Relaxed structures: AgGa2S3I

In AgGa2S3I, every I atom was replaced by Cl or Br. Each began in the structure of AgGa2S3I, and the atoms and the lattice relaxed within its symmetry.

AgGa2S3I (Cm), relaxed in r2SCAN (VASP):
{"group": "Cm", "cell": {"a": 12.836, "b": 3.75, "c": 7.268, "beta": 98.95}, "sites": [["Ag", "2a", 0.499, 0.5, 0.9997], ["Ga", "2a", 0.0113, 0.5, 0.486], ["Ga", "2a", 0.2643, 0, 0.7039], ["I", "2a", 0.223, 0, 0.0357], ["S", "2a", 0.1972, 0.5, 0.5345], ["S", "2a", 0.4429, 0, 0.7586], ["S", "2a", 0.4563, 0.5, 0.3212]]}

AgGa2S3I (Cm), relaxed in PBEsol (GPAW):
{"group": "Cm", "cell": {"a": 12.804, "b": 3.75, "c": 7.121, "beta": 99.44}, "sites": [["Ag", "2a", 0.002, 0, 0.9991], ["Ga", "2a", 0.0109, 0.5, 0.4838], ["Ga", "2a", 0.2645, 0, 0.7053], ["I", "2a", 0.2232, 0, 0.0444], ["S", "2a", 0.1981, 0.5, 0.5259], ["S", "2a", 0.4454, 0, 0.767], ["S", "2a", 0.4499, 0.5, 0.314]]}

AgGa2S3I (Cm), relaxed in LDA (SIESTA):
{"group": "Cm", "cell": {"a": 12.575, "b": 3.696, "c": 6.995, "beta": 99.54}, "sites": [["Ag", "2a", 0.0028, 0, 0.0033], ["Ga", "2a", 0.0111, 0.5, 0.4835], ["Ga", "2a", 0.2648, 0, 0.7026], ["I", "2a", 0.2252, 0, 0.048], ["S", "2a", 0.1993, 0.5, 0.5168], ["S", "2a", 0.4439, 0.5, 0.3158], ["S", "2a", 0.4469, 0, 0.7697]]}

AgGa2S3Cl (Cm), relaxed in PBEsol (GPAW):
{"group": "Cm", "cell": {"a": 12.454, "b": 3.692, "c": 7.117, "beta": 99.28}, "sites": [["Ag", "2a", 0.008, 0, 0.0108], ["Cl", "2a", 0.2187, 0, 0.0052], ["Ga", "2a", 0.0084, 0.5, 0.4861], ["Ga", "2a", 0.2645, 0, 0.7159], ["S", "2a", 0.1998, 0.5, 0.5325], ["S", "2a", 0.4454, 0.5, 0.3131], ["S", "2a", 0.4493, 0, 0.7759]]}

AgGa2S3Cl (Cm), relaxed in LDA (SIESTA):
{"group": "Cm", "cell": {"a": 12.196, "b": 3.628, "c": 6.935, "beta": 101.18}, "sites": [["Ag", "2a", 0.0184, 0, 0.0212], ["Cl", "2a", 0.2267, 0, 0.0151], ["Ga", "2a", 0.0029, 0.5, 0.4821], ["Ga", "2a", 0.2642, 0, 0.715], ["S", "2a", 0.1969, 0.5, 0.522], ["S", "2a", 0.4332, 0.5, 0.3049], ["S", "2a", 0.4517, 0, 0.7792]]}

AgGa2S3Br (Cm), relaxed in PBEsol (GPAW):
{"group": "Cm", "cell": {"a": 12.596, "b": 3.706, "c": 7.125, "beta": 99.28}, "sites": [["Ag", "2a", 0.005, 0, 0.0059], ["Br", "2a", 0.2215, 0, 0.0227], ["Ga", "2a", 0.0094, 0.5, 0.4848], ["Ga", "2a", 0.2645, 0, 0.7118], ["S", "2a", 0.199, 0.5, 0.5298], ["S", "2a", 0.447, 0.5, 0.3129], ["S", "2a", 0.4477, 0, 0.7717]]}

AgGa2S3Br (Cm), relaxed in LDA (SIESTA):
{"group": "Cm", "cell": {"a": 12.363, "b": 3.643, "c": 6.968, "beta": 100.26}, "sites": [["Ag", "2a", 0.0113, 0, 0.0135], ["Br", "2a", 0.2263, 0, 0.0292], ["Ga", "2a", 0.0067, 0.5, 0.483], ["Ga", "2a", 0.2644, 0, 0.7096], ["S", "2a", 0.198, 0.5, 0.5196], ["S", "2a", 0.4379, 0.5, 0.3099], ["S", "2a", 0.4493, 0, 0.7749]]}

AgGa2S3Br (Cm), held on the lattice of AgGa2S3I, relaxed in r2SCAN (VASP):
{"group": "Cm", "cell": {"a": 12.836, "b": 3.75, "c": 7.268, "beta": 98.94}, "sites": [["Ag", "2a", 0.0006, 0, 0.0034], ["Br", "2a", 0.2202, 0, 0.0117], ["Ga", "2a", 0.0111, 0.5, 0.4887], ["Ga", "2a", 0.2643, 0, 0.7098], ["S", "2a", 0.1973, 0.5, 0.541], ["S", "2a", 0.4432, 0, 0.7629], ["S", "2a", 0.4574, 0.5, 0.3221]]}

AgGa2S3Br (Cm), held on the lattice of AgGa2S3I, relaxed in PBEsol (GPAW):
{"group": "Cm", "cell": {"a": 12.804, "b": 3.75, "c": 7.121, "beta": 99.44}, "sites": [["Ag", "2a", 0.0042, 0, 0.0022], ["Br", "2a", 0.2193, 0, 0.0206], ["Ga", "2a", 0.0106, 0.5, 0.4866], ["Ga", "2a", 0.2644, 0, 0.7114], ["S", "2a", 0.1981, 0.5, 0.5331], ["S", "2a", 0.4456, 0, 0.7711], ["S", "2a", 0.4517, 0.5, 0.3146]]}

AgGa2S3Br (Cm), held on the lattice of AgGa2S3I, relaxed in LDA (SIESTA):
{"group": "Cm", "cell": {"a": 12.574, "b": 3.697, "c": 6.997, "beta": 99.52}, "sites": [["Ag", "2a", 0.0091, 0, 0.0049], ["Br", "2a", 0.2233, 0, 0.0287], ["Ga", "2a", 0.0086, 0.5, 0.4837], ["Ga", "2a", 0.264, 0, 0.7113], ["S", "2a", 0.1979, 0.5, 0.5266], ["S", "2a", 0.4445, 0.5, 0.3117], ["S", "2a", 0.4465, 0, 0.7728]]}
